Relaxed structures from a DFT study of a regular O atom near the interface of amorphous HfO2 on amorphous In3GaZn2O8

They can include metastable forms and reference structures, such as a clean host or a free molecule. Learned potentials proposed many of the starting structures, and made any amorphous part.

A reaction's end (Ga10HHf40In30O160Zn20, charge +1), relaxed in HSE06:
261
Lattice="11 0 0 0 11 0 0 0 26.6804" pbc="T T T"
O 4.305 5.748 0.334
In 1.699 9.226 0.285
O 5.031 0.035 0.566
O 3.45 8.254 0.744
Ga 0.824 4.041 0.766
O 10.524 5.378 0.946
In 9.657 1.773 0.959
Zn 5.032 1.908 1.117
O 0.386 7.769 1.156
O 6.992 5.277 1.397
Zn 6.88 7.353 1.404
O 8.839 7.311 1.541
O 7.437 9.622 1.469
In 9.591 9.329 1.847
O 0.579 2.552 1.908
In 4.848 9.486 1.949
In 1.889 0.909 1.976
O 1.906 4.998 2.04
O 0.686 10.178 1.955
In 3.644 6.485 2.121
Zn 7.206 0.416 2.177
In 8.863 5.252 2.31
O 3.537 2.135 2.449
Ga 0.695 6.418 2.42
O 9.235 0.367 2.501
O 6.419 2.275 2.532
Zn 5.971 4.145 2.536
O 9.163 3.191 2.786
O 5.371 7.597 2.771
O 3.121 10.373 2.958
Zn 3.002 3.776 3.326
O 2.096 7.282 3.306
O 4.569 5.01 3.492
O 5.802 10.685 3.523
O 10.445 5.928 3.693
In 1.541 9.191 3.7
Zn 4.253 0.829 3.816
Zn 7.759 2.365 3.959
In 10.972 3.367 3.977
O 10.246 9.021 3.969
O 7.741 5.526 4.111
O 0.687 1.303 4.267
In 9.999 0.098 4.515
In 5.79 6.547 4.652
In 9.245 7.292 4.838
O 1.836 3.866 4.872
O 7.31 8.052 4.933
O 8.053 0.637 4.965
In 6.645 9.92 5.276
O 3.542 1.375 5.475
O 7.093 3.066 5.684
O 9.785 3.639 5.672
Ga 8.084 4.659 5.743
O 3.912 6.885 5.726
O 1.861 9.152 5.743
In 1.586 1.394 6.194
In 2.663 5.251 6.212
O 4.77 9.725 6.319
O 6.391 5.489 6.382
O 10.752 0.173 6.533
Ga 3.405 8.454 6.532
O 9.152 5.962 6.644
O 9.633 8.59 6.766
Ga 4.264 0.426 6.885
In 7.685 1.391 6.941
Zn 5.563 3.564 6.899
H 8.952 9.319 6.87
Zn 0.513 9.389 7.061
O 7.581 10.265 7.178
O 5.633 1.516 7.407
O 1.069 5.606 7.431
O 3.88 4.242 7.495
In 10.63 4.073 7.589
O 2.728 0.356 7.858
O 0.897 2.382 7.919
Ga 9.098 7.23 7.951
O 9.085 2.345 8.065
Zn 6.262 6.118 8.153
O 2.86 8.163 8.271
In 10.386 0.683 8.576
O 7.486 7.557 8.749
O 6.381 4.109 8.797
O 0.566 9.871 8.938
Zn 1.497 6.771 8.971
In 7.052 9.738 9.127
O 10.41 7.108 9.203
Zn 5.441 1.337 9.427
Zn 2.148 2.002 9.376
In 2.72 9.875 9.508
O 9.905 4.409 9.569
In 4.326 4.477 9.554
O 5.012 10.408 9.571
O 7.315 1.178 9.716
In 8.029 3.336 9.745
O 9.09 10.065 9.711
O 5.248 6.433 9.824
O 4.021 2.477 9.898
O 2.662 5.652 10.214
Ga 10.544 8.841 10.257
O 10.449 1.266 10.528
O 2.347 0.504 10.737
Ga 9.77 5.948 10.722
O 1.294 7.976 10.724
In 6.974 7.06 11.005
O 1.623 2.996 11.15
In 3.733 7.195 11.124
O 7.992 5.29 11.176
O 6.645 9.085 11.153
In 8.58 0.582 11.263
O 9.161 7.684 11.275
O 3.56 9.168 11.508
Ga 5.164 10.133 11.571
O 8.526 2.731 11.734
In 10.616 3.044 11.684
Zn 0.795 0.394 11.851
In 3.577 1.938 11.942
O 4.026 4.076 12.104
In 2.018 4.801 12.077
O 10.836 5.211 12.087
O 10.806 9.705 12.073
O 5.431 0.895 12.221
O 5.37 6.762 12.534
In 1.299 8.317 12.786
Zn 8.014 4.241 12.889
O 8.07 10.699 13.021
O 2.579 6.587 13.144
In 9.105 8.789 13.057
O 10.804 1.485 13.162
Ga 4.951 5.108 13.274
O 2.595 1.003 13.546
O 5.195 9.859 13.655
O 6.367 4.096 13.788
O 10.667 7.472 13.82
O 1.173 3.906 13.891
Zn 5.856 8.048 13.989
O 7.715 7.715 14.058
Hf 6.356 0.419 14.226
Zn 3.36 10.372 14.339
O 9.196 4.556 14.388
Hf 10.946 5.568 14.353
O 2.228 8.765 14.63
Zn 9.783 0.705 14.723
Hf 1.176 2.013 14.7
O 4.303 5.306 15.008
O 5.198 1.921 15.088
Hf 3.112 7.001 15.346
O 8.065 0.433 15.398
O 0.497 10.949 15.393
Zn 8.269 6.735 15.57
O 10.433 2.428 15.665
O 4.876 7.982 15.671
Hf 5.812 3.896 15.77
O 1.46 5.896 15.786
O 2.454 2.389 16.222
O 9.987 5.944 16.221
O 5.845 10.762 16.18
O 3.108 10.719 16.292
O 7.472 2.798 16.376
Hf 9.24 3.86 16.428
O 6.95 5.444 16.377
Hf 1.364 9.731 16.696
Hf 4.337 1.212 16.852
O 7.63 7.941 17.061
O 2.443 7.819 17.227
Hf 5.797 8.933 17.209
Hf 7.777 0.916 17.328
O 4.664 3.382 17.338
O 10.778 8.281 17.382
O 0.127 4.116 17.585
Hf 0.629 6.404 17.622
O 9.462 10.687 17.676
Hf 2.006 3.315 17.913
O 9.232 2.083 18.246
O 8.632 4.662 18.206
O 5.935 1.265 18.329
Hf 7.075 6.018 18.349
O 5.301 7.389 18.434
Hf 9.032 8.809 18.352
O 4.488 9.892 18.538
O 7.21 10.024 18.526
O 1.28 10.672 18.482
O 3.353 1.887 18.68
O 2.17 5.186 18.695
O 0.883 2.139 19.122
Hf 10.475 0.57 19.238
O 5.978 4.801 19.325
Hf 10.045 3.683 19.431
Hf 3.64 8.15 19.441
Hf 5.237 2.991 19.454
O 10.685 5.888 19.497
O 8.336 7.188 19.501
O 1.528 7.735 19.769
O 10.015 9.489 20.002
Hf 5.887 10.694 20.042
Hf 2.489 0.68 20.099
O 6.816 2.426 20.523
Hf 1.528 5.786 20.629
O 4.503 1.025 20.735
O 9.822 1.951 20.706
O 8.701 4.499 20.723
O 3.634 6.536 20.657
O 2.711 9.728 20.771
O 5.053 9.017 20.919
O 0.626 0.193 21.007
O 0.478 3.998 21.029
Hf 9.298 6.337 21.137
O 4.298 3.676 21.158
Hf 0.704 9.078 21.2
O 7.306 10.614 21.4
O 2.293 1.924 21.727
O 0.104 6.979 21.879
Hf 7.49 3.473 22.005
Hf 0.31 2.15 22.083
O 8.042 7.591 22.113
Hf 4.387 5.478 22.239
O 6.405 5.189 22.407
O 2.251 5.629 22.53
Hf 3.889 9.141 22.625
Hf 4.147 2.135 22.665
Hf 8.202 9.504 22.68
O 1.952 8.56 22.84
O 10.217 9.391 22.807
O 4.209 0.033 23.146
O 8.857 5.334 23.075
O 6.191 2.341 23.271
O 8.887 2.594 23.29
O 4.771 7.365 23.284
O 4.022 4.032 23.639
O 0.585 0.668 23.729
O 0.419 3.239 23.826
Hf 7.271 6.557 23.811
Hf 1.341 6.85 23.819
O 7.28 8.616 24.28
O 8.608 10.889 24.276
O 3.194 1.811 24.58
Hf 9.709 4.199 24.56
Hf 7.524 1.684 24.686
Hf 10.513 10.229 24.695
O 10.938 5.892 24.916
O 3.741 9.2 24.871
O 6.136 0.17 24.971
O 5.751 5.8 25.013
O 2.8 6.29 25.043
Hf 4.126 0.114 25.295
Hf 1.161 1.888 25.264
O 0.588 8.486 25.26
O 8.028 3.484 25.492
O 8.432 6.22 25.481
Hf 3.827 4.319 25.603
Hf 4.473 7.376 25.593
Hf 7.31 9.856 26.074
O 10.85 0.547 26.204
O 10.582 3.106 26.216
O 9.307 9.126 26.222
O 2.15 3.499 26.292
Zn 6.719 4.633 26.298
O 5.248 3.15 26.367
Hf 10.033 7.102 26.36
O 2.37 0.27 26.539
O 6.015 8.304 26.571
O 7.939 0.942 26.673

A reaction's end (Ga10HHf40In30O160Zn20, charge +1), relaxed in HSE06:
261
Lattice="11 0 0 0 11 0 0 0 26.6804" pbc="T T T"
O 4.347 5.776 0.331
In 1.727 9.24 0.27
O 5.036 0.037 0.548
O 3.486 8.283 0.742
Ga 0.85 4.062 0.752
In 9.668 1.815 0.946
O 10.527 5.388 0.909
Zn 5.027 1.905 1.091
O 0.412 7.784 1.125
O 7.026 5.313 1.425
Zn 6.918 7.403 1.427
O 7.448 9.641 1.462
O 8.873 7.35 1.631
In 9.64 9.404 1.778
In 1.909 0.943 1.946
O 0.6 2.587 1.914
O 0.729 10.204 1.932
O 1.954 5.044 1.981
In 4.856 9.517 1.963
In 3.684 6.523 2.113
Zn 7.216 0.438 2.155
In 8.898 5.253 2.321
O 3.551 2.172 2.442
Zn 5.929 4.138 2.437
Ga 0.748 6.445 2.39
O 9.244 0.412 2.47
O 6.428 2.29 2.487
O 9.174 3.211 2.793
O 5.407 7.636 2.809
O 3.13 10.414 2.96
Zn 3.017 3.827 3.317
O 2.131 7.335 3.277
O 4.609 5.041 3.463
O 5.804 10.721 3.52
O 10.52 5.903 3.642
In 1.577 9.227 3.733
Zn 4.248 0.868 3.823
Zn 7.755 2.381 3.923
O 10.266 9.106 3.878
In 10.99 3.432 4.01
O 7.906 5.666 4.23
O 0.647 1.351 4.32
In 9.971 0.134 4.503
In 9.231 7.39 4.583
In 5.75 6.567 4.701
O 1.853 3.978 4.833
O 8.038 0.66 4.941
O 7.274 8.064 5.143
In 6.632 9.973 5.287
O 3.498 1.367 5.478
O 7.08 3.064 5.632
O 9.815 3.74 5.69
Ga 8.083 4.634 5.813
O 3.844 6.878 5.772
O 1.906 9.202 5.795
In 1.538 1.248 6.231
In 2.587 5.251 6.299
O 6.308 5.423 6.34
O 4.753 9.725 6.329
O 10.066 7.836 6.421
O 10.689 0.037 6.529
Ga 3.417 8.451 6.606
Zn 5.48 3.556 6.825
Ga 4.258 0.429 6.879
In 7.636 1.435 6.921
Zn 0.343 9.192 6.947
H 7.335 8.049 7.166
O 7.413 10.388 7.21
O 5.575 1.572 7.4
O 3.839 4.229 7.537
O 8.714 5.295 7.492
O 1.001 5.536 7.573
In 10.542 3.962 7.714
O 2.714 0.341 7.843
Ga 9.284 7.003 7.786
O 0.846 2.29 7.923
O 9.069 2.255 8.103
O 7.532 7.763 8.081
Zn 6.625 5.859 8.186
O 3.053 8.119 8.442
In 10.335 0.548 8.579
O 6.392 3.912 8.809
O 0.522 9.712 8.868
Zn 1.431 6.687 9.09
In 7.018 9.818 9.148
O 10.276 7.009 9.278
Zn 5.435 1.371 9.419
Zn 2.101 2.07 9.393
In 2.632 9.959 9.465
In 4.42 4.446 9.562
O 4.917 10.46 9.593
O 7.288 1.072 9.795
In 8.055 3.251 9.8
O 10.005 4.215 9.804
O 5.606 6.316 9.801
O 9.065 9.996 9.753
O 3.993 2.473 9.912
O 2.85 5.735 10.219
Ga 10.489 8.76 10.277
O 10.455 1.211 10.52
In 4.039 7.421 10.507
O 2.285 0.535 10.737
O 1.137 7.813 10.743
Ga 9.755 5.891 10.789
O 6.391 8.906 10.986
O 1.637 3.064 11.131
O 8.006 5.221 11.222
In 8.627 0.535 11.32
O 9.097 7.658 11.347
In 7.019 6.997 11.486
O 3.445 9.112 11.457
Ga 5.064 10.131 11.561
In 10.635 3.043 11.659
O 8.52 2.646 11.798
Zn 0.776 0.364 11.896
In 3.539 1.952 11.946
In 2.051 4.888 12.027
O 4.004 4.048 12.134
O 10.87 5.24 12.143
O 10.825 9.666 12.074
O 5.381 0.877 12.235
O 5.147 6.783 12.525
In 1.358 8.268 12.758
Zn 8.072 4.155 12.953
O 7.973 10.545 12.978
In 9.157 8.77 13.138
O 10.776 1.476 13.169
Ga 4.902 5.11 13.276
O 2.568 0.979 13.534
O 2.185 6.429 13.463
O 5.137 9.829 13.611
O 6.375 4.164 13.77
O 7.605 7.535 13.822
O 1.191 3.865 13.888
O 10.655 7.539 13.921
Zn 5.747 8.025 14.002
Hf 6.323 0.391 14.195
O 9.261 4.608 14.395
Hf 0.082 5.611 14.369
Zn 3.328 10.362 14.353
O 2.242 8.745 14.647
Hf 1.181 2.031 14.687
Zn 9.801 0.722 14.783
O 4.302 5.299 15.024
O 5.213 1.928 15.065
O 8.048 0.449 15.345
Hf 3.071 6.952 15.396
O 0.487 10.925 15.389
Zn 8.263 6.688 15.461
O 10.447 2.425 15.696
Hf 5.831 3.896 15.749
O 4.848 7.962 15.689
O 1.5 5.789 15.946
O 5.82 10.743 16.134
O 2.465 2.396 16.215
O 10.013 5.973 16.233
O 7.505 2.813 16.346
O 3.096 10.735 16.294
Hf 9.272 3.898 16.415
O 6.967 5.449 16.353
Hf 1.359 9.727 16.687
Hf 4.329 1.231 16.829
O 7.647 7.962 16.958
Hf 5.797 8.931 17.19
Hf 7.779 0.935 17.297
O 4.697 3.383 17.321
O 2.452 7.824 17.272
O 10.786 8.297 17.38
O 0.095 4.107 17.622
O 9.457 10.693 17.639
Hf 0.609 6.419 17.681
Hf 1.975 3.321 17.904
O 8.62 4.652 18.204
O 5.939 1.265 18.298
O 9.206 2.063 18.273
Hf 7.073 6.015 18.324
Hf 9.019 8.814 18.307
O 5.314 7.388 18.422
O 4.486 9.886 18.521
O 7.205 10.018 18.496
O 1.273 10.671 18.474
O 3.35 1.906 18.665
O 2.162 5.158 18.741
O 0.876 2.126 19.12
Hf 10.462 0.559 19.23
O 5.979 4.806 19.313
Hf 5.235 2.995 19.433
Hf 10.019 3.669 19.443
Hf 3.62 8.14 19.401
O 10.666 5.875 19.521
O 8.335 7.195 19.461
O 1.498 7.711 19.751
O 10.007 9.49 19.973
Hf 5.886 10.689 20.018
Hf 2.486 0.676 20.071
O 6.811 2.432 20.509
Hf 1.518 5.772 20.649
O 4.505 1.025 20.709
O 9.817 1.936 20.715
O 8.691 4.509 20.735
O 3.624 6.556 20.661
O 2.707 9.711 20.733
O 5.059 9.022 20.901
O 0.63 0.185 20.996
O 0.469 3.986 21.037
Hf 9.286 6.351 21.129
O 4.307 3.683 21.15
Hf 0.697 9.074 21.179
O 7.311 10.626 21.374
O 2.3 1.919 21.706
O 0.095 6.981 21.884
Hf 7.472 3.475 21.996
Hf 0.319 2.141 22.07
O 8.029 7.612 22.092
Hf 4.392 5.484 22.229
O 6.409 5.203 22.397
O 2.256 5.631 22.542
Hf 4.15 2.138 22.645
Hf 3.895 9.138 22.593
Hf 8.203 9.524 22.663
O 1.954 8.565 22.817
O 10.216 9.404 22.79
O 4.219 0.027 23.122
O 8.862 5.367 23.085
O 6.189 2.347 23.27
O 8.878 2.614 23.286
O 4.783 7.374 23.276
O 4.033 4.04 23.634
O 0.601 0.669 23.72
O 0.421 3.237 23.814
Hf 7.274 6.577 23.801
Hf 1.353 6.869 23.82
O 7.286 8.636 24.268
O 8.614 10.905 24.265
Hf 9.722 4.203 24.544
O 3.205 1.81 24.554
Hf 7.53 1.702 24.686
Hf 10.521 10.241 24.68
O 10.937 5.91 24.902
O 3.738 9.203 24.86
O 6.142 0.183 24.959
O 5.76 5.807 24.999
O 2.812 6.309 25.054
O 0.599 8.502 25.246
Hf 4.133 0.116 25.268
Hf 1.176 1.895 25.254
O 8.049 3.5 25.501
O 8.419 6.256 25.501
Hf 3.852 4.346 25.597
Hf 4.494 7.395 25.587
Hf 7.315 9.87 26.062
O 10.856 0.559 26.193
O 10.606 3.119 26.205
O 9.315 9.135 26.221
O 2.174 3.506 26.274
Zn 6.764 4.69 26.3
O 5.273 3.19 26.385
Hf 10.047 7.101 26.356
O 2.385 0.293 26.519
O 6.045 8.303 26.565
O 7.951 0.955 26.66
